Relaxed structures from a DFT study of these cases:
- MoO2Cl2 adsorbed on 4H-SiC(0001), with one OH on each top Si atom
- the reaction O-H* + MoO2Cl2 → O-MoO2Cl* + HCl on 4H-SiC(0001), with one OH on each top Si atom
- the reaction O-H* + MoO2Cl2 → O-MoOCl2(OH)* on 4H-SiC(0001), with one OH on each top Si atom

They can include metastable forms and reference structures, such as a clean host or a free molecule. Learned potentials proposed many of the starting structures, and made any amorphous part.

A slab (C48Cl2H24MoO14Si48), relaxed in r2SCAN+rVV10 with the first 36 atoms held:
137
Lattice="10.6518 0 0 -5.3259 9.2248 0 0 0 30" pbc="T T F"
H 0 0 6
H 5.326 0 6
H 2.663 1.538 6
H 7.989 1.538 6
H 0 3.075 6
H 5.326 3.075 6
H -2.663 4.613 6
H 2.663 4.613 6
H 0 6.15 6
H 5.326 6.15 6
H -2.663 7.688 6
H 2.663 7.688 6
C 0 0 7.098
C 5.326 0 7.098
C 2.663 1.537 7.098
C 7.989 1.537 7.098
C 0 3.075 7.098
C 5.326 3.075 7.098
C -2.663 4.612 7.098
C 2.663 4.612 7.098
C 0 6.15 7.098
C 5.326 6.15 7.098
C -2.663 7.687 7.098
C 2.663 7.687 7.098
Si 3.551 0 7.729
Si 8.876 0 7.729
Si 0.888 1.537 7.729
Si 6.214 1.537 7.729
Si -1.775 3.075 7.729
Si 3.551 3.075 7.729
Si 0.888 4.612 7.729
Si 6.214 4.612 7.729
Si -1.775 6.15 7.729
Si 3.551 6.15 7.729
Si -4.438 7.687 7.729
Si 0.888 7.687 7.729
C 3.551 0.001 9.617
C 8.877 0.001 9.617
C 0.888 1.536 9.617
C 6.214 1.537 9.616
C -1.775 3.076 9.617
C 3.551 3.075 9.617
C 0.888 4.611 9.616
C 6.214 4.611 9.617
C -1.775 6.151 9.617
C 3.551 6.151 9.617
C -4.438 7.686 9.617
C 0.888 7.686 9.616
Si 2.663 1.538 10.248
Si 7.989 1.539 10.245
Si 0.001 3.073 10.246
Si 5.326 3.073 10.246
Si -2.663 4.614 10.246
Si 2.664 4.613 10.246
Si 0.001 6.148 10.245
Si 5.326 6.148 10.247
Si -2.663 7.689 10.247
Si 2.664 7.689 10.246
Si -5.325 9.223 10.247
Si 0.001 9.223 10.245
C 2.663 1.54 12.132
C 7.99 1.542 12.128
C 0.001 3.071 12.129
C 5.326 3.071 12.129
C -2.663 4.617 12.129
C 2.664 4.616 12.129
C 0.001 6.145 12.127
C 5.326 6.145 12.13
C -2.663 7.692 12.131
C 2.664 7.691 12.129
C 0.001 9.221 12.126
C 5.327 9.22 12.131
Si 1.775 0.005 12.771
Si 7.102 0.007 12.762
Si 4.439 1.531 12.763
Si 9.764 1.532 12.764
Si 1.776 3.081 12.765
Si 7.102 3.081 12.763
Si -0.888 4.607 12.763
Si 4.439 4.606 12.765
Si -3.55 6.156 12.766
Si 1.776 6.155 12.761
Si -0.886 7.681 12.761
Si 4.439 7.681 12.765
C -0.879 7.671 14.648
C 1.779 0.014 14.671
C 7.108 0.017 14.653
C 4.445 1.52 14.653
C 9.77 1.522 14.654
C 1.782 3.091 14.657
C 7.107 3.091 14.654
C -0.883 4.597 14.654
C 4.444 4.596 14.658
C -3.545 6.166 14.658
C 1.781 6.164 14.652
C 4.444 7.671 14.658
Si 2.678 1.556 15.267
Si 8.001 1.557 15.263
Si 0.011 3.057 15.261
Si 5.339 3.054 15.264
Si -2.651 4.63 15.266
Si 2.675 4.631 15.266
Si 0.013 6.132 15.261
Si 5.339 6.131 15.266
Si -2.644 7.702 15.268
Si 2.673 7.705 15.258
Si 0.013 9.204 15.261
Si 5.334 9.209 15.275
O 2.792 1.635 16.913
O 8.097 1.631 16.913
O 0.11 2.984 16.908
O 5.443 2.977 16.913
O -2.548 4.692 16.915
O 2.772 4.709 16.915
O 0.129 6.056 16.909
O 5.448 6.061 16.915
O -2.465 7.741 16.905
O 2.77 7.777 16.908
O 0.112 9.126 16.909
O 5.371 9.141 16.93
H 2.008 2.019 17.335
H 7.298 2.003 17.318
H -0.695 2.629 17.319
H 4.647 2.6 17.322
H 7.302 5.042 17.333
H 1.972 5.085 17.318
H -0.681 5.73 17.331
H 4.649 5.704 17.334
H 1.971 8.147 17.315
H -0.683 8.737 17.31
H 4.554 8.742 17.276
H -3.24 7.934 17.452
O -3.756 8.099 19.428
Cl 1.318 2.102 19.857
Cl 3.775 8.914 19.866
Mo -4.687 9.221 20.264
O -4.426 8.917 21.888

A slab (C48Cl2H24MoO14Si48), relaxed in r2SCAN+rVV10 with the first 36 atoms held:
137
Lattice="10.6518 0 0 -5.3259 9.2248 0 0 0 30" pbc="T T F"
H 0 0 6
H 5.326 0 6
H 2.663 1.538 6
H 7.989 1.538 6
H 0 3.075 6
H 5.326 3.075 6
H -2.663 4.613 6
H 2.663 4.613 6
H 0 6.15 6
H 5.326 6.15 6
H -2.663 7.688 6
H 2.663 7.688 6
C 0 0 7.098
C 5.326 0 7.098
C 2.663 1.537 7.098
C 7.989 1.537 7.098
C 0 3.075 7.098
C 5.326 3.075 7.098
C -2.663 4.612 7.098
C 2.663 4.612 7.098
C 0 6.15 7.098
C 5.326 6.15 7.098
C -2.663 7.687 7.098
C 2.663 7.687 7.098
Si 3.551 0 7.729
Si 8.876 0 7.729
Si 0.888 1.537 7.729
Si 6.214 1.537 7.729
Si -1.775 3.075 7.729
Si 3.551 3.075 7.729
Si 0.888 4.612 7.729
Si 6.214 4.612 7.729
Si -1.775 6.15 7.729
Si 3.551 6.15 7.729
Si -4.438 7.687 7.729
Si 0.888 7.687 7.729
C 3.551 0.001 9.616
C 8.877 0.001 9.616
C 0.887 1.537 9.617
C 6.214 1.536 9.617
C -1.775 3.076 9.617
C 3.551 3.076 9.616
C 0.888 4.611 9.617
C 6.214 4.611 9.617
C -1.775 6.151 9.617
C 3.551 6.151 9.616
C -4.438 7.687 9.617
C 0.888 7.685 9.617
Si 2.663 1.539 10.246
Si 7.989 1.539 10.247
Si -0.001 3.074 10.248
Si 5.326 3.073 10.245
Si -2.662 4.614 10.247
Si 2.663 4.614 10.245
Si 0 6.147 10.248
Si 5.327 6.148 10.245
Si -2.663 7.689 10.246
Si 2.663 7.689 10.245
Si -5.326 9.224 10.246
Si 0 9.222 10.246
C 2.663 1.542 12.128
C 7.99 1.541 12.13
C -0.001 3.072 12.134
C 5.326 3.07 12.127
C -2.662 4.617 12.132
C 2.664 4.616 12.127
C 0 6.144 12.133
C 5.327 6.146 12.128
C -2.662 7.692 12.129
C 2.664 7.691 12.127
C 0 9.219 12.128
C 5.326 9.221 12.13
Si 1.776 0.006 12.764
Si 7.101 0.005 12.763
Si 4.438 1.53 12.761
Si 9.765 1.532 12.768
Si 1.776 3.082 12.764
Si 7.101 3.08 12.763
Si -0.888 4.606 12.774
Si 4.439 4.606 12.761
Si -3.55 6.156 12.764
Si 1.777 6.155 12.763
Si -0.887 7.68 12.765
Si 4.439 7.682 12.762
C 1.781 0.016 14.657
C 7.106 0.015 14.653
C 4.443 1.52 14.651
C 9.77 1.522 14.661
C 1.782 3.092 14.654
C 7.106 3.089 14.653
C -0.884 4.597 14.676
C 4.446 4.596 14.651
C -3.544 6.167 14.655
C 1.783 6.165 14.651
C -0.882 7.671 14.658
C 4.444 7.673 14.654
Si 2.676 1.558 15.263
Si 7.999 1.555 15.264
Si 0.016 3.055 15.275
Si 5.337 3.054 15.26
Si -2.658 4.628 15.271
Si 2.678 4.632 15.263
Si 0.018 6.135 15.272
Si 5.337 6.132 15.256
Si -2.65 7.707 15.264
Si 2.676 7.706 15.263
Si -5.313 9.206 15.268
Si 0.012 9.207 15.264
O 2.78 1.635 16.912
O 8.09 1.623 16.908
O 0.164 2.989 16.917
O 5.425 2.975 16.909
O -2.642 4.711 16.928
O 2.789 4.715 16.911
O 0.189 6.099 16.911
O 5.44 6.055 16.908
O -2.545 7.777 16.914
O 2.789 7.785 16.911
O -5.204 9.128 16.915
O 0.111 9.144 16.913
H 7.196 5.144 17.244
H 1.983 2.017 17.315
H 7.286 1.973 17.321
H 4.624 2.596 17.307
H 1.992 5.093 17.317
H 4.64 5.683 17.314
H -3.341 8.148 17.327
H 1.983 8.13 17.327
H -0.691 8.786 17.326
H 4.64 8.789 17.332
H -0.607 2.663 17.407
H -0.59 5.892 17.447
O -1.464 2.931 19.335
O -1.264 5.644 19.397
Cl 6.354 4.481 19.801
Mo -2.07 4.323 20.051
Cl -1.608 4.233 22.246

A slab (C48Cl2H24MoO14Si48), relaxed in r2SCAN+rVV10 with the first 36 atoms held:
137
Lattice="10.6518 0 0 -5.3259 9.2248 0 0 0 30" pbc="T T F"
H 0 0 6
H 5.326 0 6
H 2.663 1.538 6
H 7.989 1.538 6
H 0 3.075 6
H 5.326 3.075 6
H -2.663 4.613 6
H 2.663 4.613 6
H 0 6.15 6
H 5.326 6.15 6
H -2.663 7.688 6
H 2.663 7.688 6
C 0 0 7.098
C 5.326 0 7.098
C 2.663 1.537 7.098
C 7.989 1.537 7.098
C 0 3.075 7.098
C 5.326 3.075 7.098
C -2.663 4.612 7.098
C 2.663 4.612 7.098
C 0 6.15 7.098
C 5.326 6.15 7.098
C -2.663 7.687 7.098
C 2.663 7.687 7.098
Si 3.551 0 7.729
Si 8.876 0 7.729
Si 0.888 1.537 7.729
Si 6.214 1.537 7.729
Si -1.775 3.075 7.729
Si 3.551 3.075 7.729
Si 0.888 4.612 7.729
Si 6.214 4.612 7.729
Si -1.775 6.15 7.729
Si 3.551 6.15 7.729
Si -4.438 7.687 7.729
Si 0.888 7.687 7.729
C 3.55 0.001 9.617
C 8.877 0.001 9.617
C 0.888 1.536 9.617
C 6.214 1.536 9.616
C -1.775 3.077 9.617
C 3.551 3.075 9.617
C 0.888 4.611 9.616
C 6.214 4.611 9.617
C -1.775 6.151 9.617
C 3.551 6.151 9.617
C -4.438 7.686 9.617
C 0.888 7.686 9.616
Si 2.663 1.538 10.247
Si 7.989 1.539 10.245
Si 0.001 3.073 10.246
Si 5.326 3.073 10.246
Si -2.663 4.615 10.247
Si 2.664 4.614 10.246
Si 0 6.148 10.245
Si 5.327 6.148 10.247
Si -2.663 7.688 10.248
Si 2.664 7.689 10.245
Si -5.325 9.223 10.247
Si 0 9.223 10.245
C 2.663 1.541 12.13
C 7.989 1.542 12.127
C 0.001 3.07 12.128
C 5.326 3.07 12.129
C -2.663 4.618 12.131
C 2.664 4.616 12.129
C 0.001 6.145 12.127
C 5.327 6.145 12.131
C -2.663 7.691 12.132
C 2.664 7.692 12.128
C 0 9.22 12.127
C 5.327 9.22 12.13
Si 1.776 0.005 12.768
Si 7.101 0.007 12.761
Si 4.438 1.531 12.764
Si 9.764 1.532 12.764
Si 1.776 3.081 12.764
Si 7.102 3.081 12.763
Si -0.886 4.606 12.763
Si 4.439 4.606 12.764
Si -3.551 6.156 12.77
Si 1.776 6.156 12.762
Si -0.887 7.681 12.764
Si 4.439 7.681 12.765
C 7.106 0.018 14.649
C 1.781 0.015 14.662
C 4.444 1.52 14.655
C 9.769 1.522 14.654
C 1.782 3.091 14.657
C 7.107 3.091 14.654
C -0.879 4.596 14.652
C 4.445 4.595 14.656
C -3.547 6.166 14.668
C 1.782 6.166 14.652
C -0.881 7.67 14.654
C 4.444 7.67 14.656
Si 2.676 1.556 15.268
Si 8.001 1.555 15.263
Si 0.013 3.055 15.265
Si 5.339 3.054 15.263
Si -2.646 4.628 15.261
Si 2.675 4.631 15.261
Si 0.015 6.131 15.263
Si 5.335 6.131 15.273
Si -2.647 7.707 15.273
Si 2.673 7.708 15.258
Si -5.316 9.206 15.267
Si 0.014 9.205 15.262
O 2.791 1.631 16.915
O 8.099 1.624 16.912
O 0.118 2.979 16.913
O 5.445 2.979 16.913
O -2.515 4.682 16.907
O 2.786 4.713 16.911
O 5.382 6.039 16.931
O 0.127 6.051 16.911
O -2.5 7.768 16.914
O 2.762 7.791 16.905
O -5.223 9.137 16.912
O 0.121 9.13 16.911
H 1.983 1.955 17.341
H 7.292 1.972 17.321
H -0.683 2.625 17.327
H 4.647 2.611 17.325
H 1.988 5.077 17.325
H 4.561 5.635 17.267
H -0.675 5.698 17.326
H 1.961 8.164 17.307
H -0.677 8.76 17.321
H 4.625 8.787 17.326
H 7.328 4.952 17.363
H -3.273 8.084 17.408
O -4.006 7.835 19.41
Cl 3.624 6.698 19.811
Cl 6.726 4.602 19.85
Mo 5.827 6.629 20.245
O 6.037 6.969 21.87

A slab (C48Cl2H24MoO14Si48), relaxed in r2SCAN+rVV10 with the first 36 atoms held:
137
Lattice="10.6518 0 0 -5.3259 9.2248 0 0 0 30" pbc="T T F"
H 0 0 6
H 5.326 0 6
H 2.663 1.538 6
H 7.989 1.538 6
H 0 3.075 6
H 5.326 3.075 6
H -2.663 4.613 6
H 2.663 4.613 6
H 0 6.15 6
H 5.326 6.15 6
H -2.663 7.688 6
H 2.663 7.688 6
C 0 0 7.098
C 5.326 0 7.098
C 2.663 1.537 7.098
C 7.989 1.537 7.098
C 0 3.075 7.098
C 5.326 3.075 7.098
C -2.663 4.612 7.098
C 2.663 4.612 7.098
C 0 6.15 7.098
C 5.326 6.15 7.098
C -2.663 7.687 7.098
C 2.663 7.687 7.098
Si 3.551 0 7.729
Si 8.876 0 7.729
Si 0.888 1.537 7.729
Si 6.214 1.537 7.729
Si -1.775 3.075 7.729
Si 3.551 3.075 7.729
Si 0.888 4.612 7.729
Si 6.214 4.612 7.729
Si -1.775 6.15 7.729
Si 3.551 6.15 7.729
Si -4.438 7.687 7.729
Si 0.888 7.687 7.729
C 3.551 0.002 9.617
C 8.877 0.001 9.617
C 0.888 1.536 9.617
C 6.214 1.536 9.617
C -1.775 3.076 9.617
C 3.551 3.076 9.617
C 0.888 4.611 9.617
C 6.214 4.611 9.616
C -1.775 6.151 9.617
C 3.55 6.151 9.617
C -4.438 7.686 9.616
C 0.888 7.686 9.617
Si 2.663 1.539 10.247
Si 7.989 1.539 10.246
Si 0.001 3.073 10.246
Si 5.326 3.073 10.245
Si -2.663 4.614 10.245
Si 2.663 4.614 10.247
Si 0.001 6.148 10.246
Si 5.326 6.148 10.245
Si -2.662 7.689 10.245
Si 2.663 7.689 10.247
Si -5.326 9.223 10.246
Si 0.001 9.223 10.247
C 2.663 1.542 12.131
C 7.99 1.541 12.129
C 0.001 3.07 12.13
C 5.326 3.07 12.128
C -2.663 4.617 12.128
C 2.663 4.617 12.131
C 0.001 6.146 12.129
C 5.326 6.146 12.127
C -2.662 7.692 12.128
C 2.663 7.691 12.131
C 0.001 9.221 12.13
C 5.326 9.22 12.129
Si 1.776 0.006 12.764
Si 7.102 0.006 12.766
Si 4.439 1.531 12.765
Si 9.765 1.531 12.764
Si 1.775 3.082 12.767
Si 7.101 3.08 12.762
Si -0.887 4.606 12.763
Si 4.44 4.606 12.762
Si -3.551 6.157 12.761
Si 1.775 6.156 12.767
Si -0.887 7.681 12.764
Si 4.438 7.681 12.764
C 1.781 0.016 14.655
C 7.107 0.017 14.659
C 4.444 1.52 14.657
C 9.771 1.521 14.656
C 1.781 3.093 14.663
C 7.107 3.09 14.652
C -0.883 4.596 14.653
C 4.447 4.595 14.65
C -3.545 6.167 14.65
C 1.779 6.166 14.661
C -0.882 7.67 14.655
C 4.444 7.67 14.656
Si 2.676 1.555 15.266
Si 8.002 1.558 15.264
Si 0.01 3.059 15.263
Si 5.339 3.056 15.263
Si -2.653 4.632 15.259
Si 2.68 4.634 15.266
Si 0.009 6.129 15.27
Si 5.34 6.129 15.263
Si -2.65 7.705 15.262
Si 2.675 7.705 15.268
Si -5.313 9.204 15.263
Si 0.012 9.204 15.267
O 2.781 1.62 16.916
O 8.114 1.643 16.915
O 0.078 2.977 16.921
O 5.448 2.978 16.911
O -2.549 4.701 16.903
O 2.831 4.698 16.907
O 0.098 6.056 16.915
O 5.442 6.054 16.911
O -2.55 7.774 16.911
O 2.783 7.78 16.916
O -5.211 9.128 16.914
O 0.112 9.123 16.915
H 1.971 1.944 17.337
H 7.323 2.028 17.326
H -0.739 2.587 17.279
H 4.646 2.624 17.327
H 7.314 5.067 17.331
H -0.698 5.684 17.331
H 4.645 5.671 17.314
H -3.355 8.126 17.321
H 1.977 8.119 17.334
H -0.685 8.747 17.321
H 4.643 8.754 17.322
H 2.072 5.051 17.395
O -1.111 4.319 19.508
O 1.548 4.793 19.452
Cl 0.745 1.666 19.872
Mo 0.356 3.861 20.177
Cl 0.321 4.324 22.376

A slab (C48Cl2H24MoO14Si48), relaxed in r2SCAN+rVV10 with the first 36 atoms held:
137
Lattice="10.6518 0 0 -5.3259 9.2248 0 0 0 30" pbc="T T F"
H 0 0 6
H 5.326 0 6
H 2.663 1.538 6
H 7.989 1.538 6
H 0 3.075 6
H 5.326 3.075 6
H -2.663 4.613 6
H 2.663 4.613 6
H 0 6.15 6
H 5.326 6.15 6
H -2.663 7.688 6
H 2.663 7.688 6
C 0 0 7.098
C 5.326 0 7.098
C 2.663 1.537 7.098
C 7.989 1.537 7.098
C 0 3.075 7.098
C 5.326 3.075 7.098
C -2.663 4.612 7.098
C 2.663 4.612 7.098
C 0 6.15 7.098
C 5.326 6.15 7.098
C -2.663 7.687 7.098
C 2.663 7.687 7.098
Si 3.551 0 7.729
Si 8.876 0 7.729
Si 0.888 1.537 7.729
Si 6.214 1.537 7.729
Si -1.775 3.075 7.729
Si 3.551 3.075 7.729
Si 0.888 4.612 7.729
Si 6.214 4.612 7.729
Si -1.775 6.15 7.729
Si 3.551 6.15 7.729
Si -4.438 7.687 7.729
Si 0.888 7.687 7.729
C 3.551 0.001 9.617
C 8.876 0.001 9.617
C 0.888 1.536 9.617
C 6.214 1.536 9.617
C -1.775 3.076 9.617
C 3.551 3.076 9.617
C 0.888 4.611 9.617
C 6.214 4.611 9.617
C -1.775 6.151 9.617
C 3.551 6.151 9.617
C -4.438 7.686 9.617
C 0.888 7.686 9.617
Si 2.664 1.539 10.246
Si 7.989 1.539 10.247
Si 0 3.073 10.246
Si 5.326 3.073 10.246
Si -2.663 4.614 10.247
Si 2.663 4.614 10.246
Si 0 6.148 10.246
Si 5.327 6.148 10.246
Si -2.663 7.688 10.246
Si 2.663 7.689 10.246
Si -5.326 9.223 10.246
Si 0 9.223 10.246
C 2.664 1.542 12.129
C 7.989 1.542 12.13
C 0 3.07 12.129
C 5.327 3.07 12.13
C -2.663 4.617 12.131
C 2.664 4.616 12.129
C 0 6.145 12.129
C 5.327 6.145 12.13
C -2.662 7.691 12.13
C 2.663 7.692 12.129
C 0.001 9.22 12.13
C 5.326 9.22 12.129
Si 1.776 0.006 12.763
Si 7.102 0.006 12.765
Si 4.439 1.531 12.765
Si 9.764 1.531 12.764
Si 1.775 3.081 12.763
Si 7.102 3.081 12.765
Si -0.887 4.606 12.764
Si 4.439 4.606 12.764
Si -3.551 6.156 12.767
Si 1.775 6.156 12.764
Si -0.887 7.681 12.764
Si 4.439 7.681 12.764
C 1.782 0.017 14.653
C 7.107 0.017 14.656
C 4.444 1.522 14.658
C 9.77 1.521 14.656
C 1.78 3.091 14.653
C 7.108 3.091 14.658
C -0.882 4.596 14.655
C 4.444 4.596 14.654
C -3.547 6.167 14.663
C 1.781 6.166 14.655
C -0.881 7.67 14.655
C 4.444 7.671 14.657
Si 2.675 1.557 15.265
Si 8.002 1.556 15.266
Si 0.012 3.056 15.264
Si 5.338 3.057 15.266
Si -2.649 4.631 15.266
Si 2.674 4.63 15.26
Si 0.013 6.13 15.266
Si 5.334 6.131 15.27
Si -2.649 7.709 15.263
Si 2.674 7.706 15.266
Si -5.312 9.205 15.261
Si 0.013 9.206 15.266
O 2.774 1.631 16.913
O 8.107 1.628 16.916
O 0.116 2.981 16.913
O 5.45 2.994 16.914
O -2.533 4.701 16.914
O 2.791 4.691 16.905
O 5.401 6.049 16.924
O 0.113 6.055 16.914
O -2.545 7.794 16.912
O 2.772 7.777 16.913
O -5.197 9.127 16.909
O 0.12 9.131 16.914
H 1.979 2.004 17.325
H 7.306 1.986 17.33
H -0.685 2.623 17.326
H 4.643 2.671 17.345
H 2.011 5.057 17.347
H 7.325 5.054 17.344
H 4.63 5.586 17.298
H -0.683 5.678 17.322
H 1.974 8.145 17.325
H -3.333 8.191 17.317
H -0.681 8.774 17.328
H 4.652 8.784 17.332
O 4.295 5.182 19.534
Cl -3.318 6.295 19.824
Cl 4.23 8.407 19.924
Mo 5.144 6.39 20.332
O 4.975 6.074 21.967

A slab (C48Cl2H24MoO14Si48), relaxed in r2SCAN+rVV10 with the first 36 atoms held:
137
Lattice="10.6518 0 0 -5.3259 9.2248 0 0 0 30" pbc="T T F"
H 0 0 6
H 5.326 0 6
H 2.663 1.538 6
H 7.989 1.538 6
H 0 3.075 6
H 5.326 3.075 6
H -2.663 4.613 6
H 2.663 4.613 6
H 0 6.15 6
H 5.326 6.15 6
H -2.663 7.688 6
H 2.663 7.688 6
C 0 0 7.098
C 5.326 0 7.098
C 2.663 1.537 7.098
C 7.989 1.537 7.098
C 0 3.075 7.098
C 5.326 3.075 7.098
C -2.663 4.612 7.098
C 2.663 4.612 7.098
C 0 6.15 7.098
C 5.326 6.15 7.098
C -2.663 7.687 7.098
C 2.663 7.687 7.098
Si 3.551 0 7.729
Si 8.876 0 7.729
Si 0.888 1.537 7.729
Si 6.214 1.537 7.729
Si -1.775 3.075 7.729
Si 3.551 3.075 7.729
Si 0.888 4.612 7.729
Si 6.214 4.612 7.729
Si -1.775 6.15 7.729
Si 3.551 6.15 7.729
Si -4.438 7.687 7.729
Si 0.888 7.687 7.729
C 3.551 0.001 9.617
C 8.877 0.001 9.617
C 0.888 1.536 9.617
C 6.214 1.536 9.616
C -1.775 3.076 9.617
C 3.55 3.076 9.617
C 0.888 4.611 9.617
C 6.214 4.611 9.616
C -1.775 6.152 9.617
C 3.551 6.15 9.617
C -4.438 7.686 9.617
C 0.888 7.686 9.616
Si 2.663 1.539 10.248
Si 7.99 1.539 10.245
Si 0.001 3.073 10.247
Si 5.326 3.073 10.245
Si -2.662 4.614 10.245
Si 2.663 4.613 10.247
Si 0.001 6.148 10.246
Si 5.326 6.148 10.246
Si -2.663 7.69 10.247
Si 2.664 7.688 10.246
Si -5.325 9.223 10.247
Si 0.001 9.223 10.245
C 2.663 1.541 12.132
C 7.99 1.542 12.128
C 0.001 3.071 12.131
C 5.326 3.071 12.127
C -2.662 4.617 12.127
C 2.663 4.616 12.131
C 0.001 6.146 12.129
C 5.326 6.145 12.129
C -2.663 7.693 12.132
C 2.664 7.691 12.129
C 0.001 9.22 12.127
C 5.327 9.22 12.131
Si 1.775 0.007 12.77
Si 7.102 0.006 12.761
Si 4.44 1.531 12.763
Si 9.765 1.531 12.765
Si 1.776 3.08 12.769
Si 7.101 3.082 12.76
Si -0.887 4.607 12.763
Si 4.439 4.606 12.764
Si -3.55 6.156 12.763
Si 1.776 6.156 12.765
Si -0.886 7.681 12.763
Si 4.439 7.681 12.764
C 7.106 3.093 14.648
C 1.779 0.017 14.669
C 7.108 0.016 14.651
C 4.446 1.52 14.652
C 9.77 1.52 14.656
C 1.781 3.09 14.663
C -0.882 4.597 14.653
C 4.444 4.595 14.655
C -3.545 6.166 14.654
C 1.782 6.166 14.658
C -0.88 7.671 14.653
C 4.445 7.67 14.656
Si 2.68 1.557 15.273
Si 7.998 1.559 15.257
Si 0.01 3.056 15.268
Si 5.34 3.055 15.261
Si -2.65 4.63 15.262
Si 2.677 4.631 15.269
Si 0.013 6.13 15.266
Si 5.339 6.129 15.262
Si -2.647 7.703 15.262
Si 2.675 7.706 15.261
Si 0.015 9.206 15.262
Si 5.334 9.207 15.273
O 2.84 1.615 16.912
O 8.084 1.641 16.903
O 0.098 2.987 16.913
O 5.447 2.98 16.91
O -2.554 4.697 16.911
O 2.794 4.706 16.915
O 0.118 6.053 16.913
O 5.445 6.054 16.912
O -2.518 7.753 16.908
O 2.788 7.79 16.912
O 0.13 9.127 16.91
O 5.38 9.115 16.931
H 7.283 2.017 17.303
H -0.707 2.637 17.325
H 4.649 2.604 17.318
H 1.986 5.028 17.343
H 7.292 5.049 17.32
H -0.682 5.697 17.327
H 4.649 5.682 17.324
H 1.99 8.158 17.325
H 4.559 8.709 17.265
H -0.673 8.78 17.328
H 2.071 1.906 17.425
H -3.331 8.014 17.364
O 1.373 1.656 19.386
Cl 8.967 0.642 19.822
Cl -4.001 7.649 19.844
Mo 0.516 0.489 20.238
O 0.756 0.829 21.859

A slab (C48H24O12Si48), relaxed in r2SCAN+rVV10 with the first 36 atoms held:
132
Lattice="10.6518 0 0 -5.3259 9.2248 0 0 0 30" pbc="T T F"
H 0 0 6
H 5.326 0 6
H 2.663 1.538 6
H 7.989 1.538 6
H 0 3.075 6
H 5.326 3.075 6
H -2.663 4.613 6
H 2.663 4.613 6
H 0 6.15 6
H 5.326 6.15 6
H -2.663 7.688 6
H 2.663 7.688 6
C 0 0 7.098
C 5.326 0 7.098
C 2.663 1.537 7.098
C 7.989 1.537 7.098
C 0 3.075 7.098
C 5.326 3.075 7.098
C -2.663 4.612 7.098
C 2.663 4.612 7.098
C 0 6.15 7.098
C 5.326 6.15 7.098
C -2.663 7.687 7.098
C 2.663 7.687 7.098
Si 3.551 0 7.729
Si 8.876 0 7.729
Si 0.888 1.537 7.729
Si 6.214 1.537 7.729
Si -1.775 3.075 7.729
Si 3.551 3.075 7.729
Si 0.888 4.612 7.729
Si 6.214 4.612 7.729
Si -1.775 6.15 7.729
Si 3.551 6.15 7.729
Si -4.438 7.687 7.729
Si 0.888 7.687 7.729
C 3.552 0.003 9.616
C 0.888 1.536 9.616
C 6.215 1.538 9.62
C -1.774 3.074 9.618
C 3.552 3.078 9.615
C 0.889 4.61 9.62
C 6.213 4.613 9.616
C -1.773 6.149 9.612
C 3.548 6.151 9.619
C 0.887 7.687 9.618
C 6.213 7.686 9.615
C 3.55 9.224 9.617
Si 5.326 0.001 10.247
Si 2.664 1.542 10.244
Si 7.992 1.536 10.248
Si 5.325 3.076 10.246
Si -2.662 4.614 10.24
Si 0.001 6.148 10.245
Si 5.323 6.15 10.248
Si -2.661 7.687 10.239
Si 5.325 9.223 10.245
Si 0.001 3.071 10.25
Si 2.664 4.612 10.252
Si 2.661 7.688 10.25
C 5.326 0.001 12.134
C 2.663 1.546 12.123
C 7.995 1.536 12.138
C 0 3.069 12.138
C 5.325 3.075 12.131
C -2.663 4.616 12.119
C 2.666 4.613 12.141
C 0.001 6.146 12.126
C 5.321 6.151 12.13
C -2.659 7.687 12.112
C 2.659 7.689 12.137
C 5.326 9.219 12.123
Si 1.779 0.001 12.747
Si 7.103 3.082 12.744
Si 7.099 0 12.767
Si -0.873 1.521 12.776
Si 4.433 1.538 12.766
Si 1.775 3.077 12.777
Si -0.89 4.611 12.757
Si 4.442 4.614 12.778
Si 1.774 6.149 12.773
Si -3.554 6.157 12.751
Si -0.889 7.682 12.757
Si 4.437 7.69 12.777
C 1.792 0.004 14.6
C 7.112 3.087 14.635
C -0.894 4.609 14.646
C -3.556 6.166 14.632
C -0.88 7.678 14.645
C 7.101 0.011 14.684
C -0.868 1.509 14.688
C 4.437 1.537 14.662
C 1.768 3.077 14.681
C 4.449 4.604 14.684
C 1.774 6.15 14.664
C 4.43 7.687 14.659
Si 8.007 1.55 15.164
Si -2.667 4.648 15.245
Si -2.657 7.708 15.238
Si 2.657 1.519 15.264
Si -0.015 3.069 15.26
Si 5.342 3.061 15.255
Si 2.662 4.611 15.292
Si 0.001 6.142 15.265
Si 5.323 6.165 15.274
Si 2.674 7.683 15.286
Si -0.008 9.215 15.27
Si -5.266 9.176 15.373
O 2.729 1.484 16.908
O 8.047 1.745 16.95
O -0.213 2.984 16.917
O 5.566 2.965 16.905
O 2.623 4.552 16.933
O -2.659 4.682 16.901
O 0.015 6.09 16.918
O 5.34 6.189 16.924
O 2.691 7.66 16.93
O -2.599 7.763 16.889
O -5.029 9.036 16.935
O 0.095 9.165 16.918
H 8.89 2.231 17.213
H 5.297 7.12 17.244
H -3.437 8.197 17.197
H 1.891 1.164 17.297
H 7.239 2.242 17.251
H 7.218 5.136 17.272
H -0.858 6.224 17.314
H 1.846 7.906 17.335
H -0.759 8.992 17.341
H 4.773 2.748 17.416
H 0.048 3.788 17.39
H 2.88 5.379 17.365
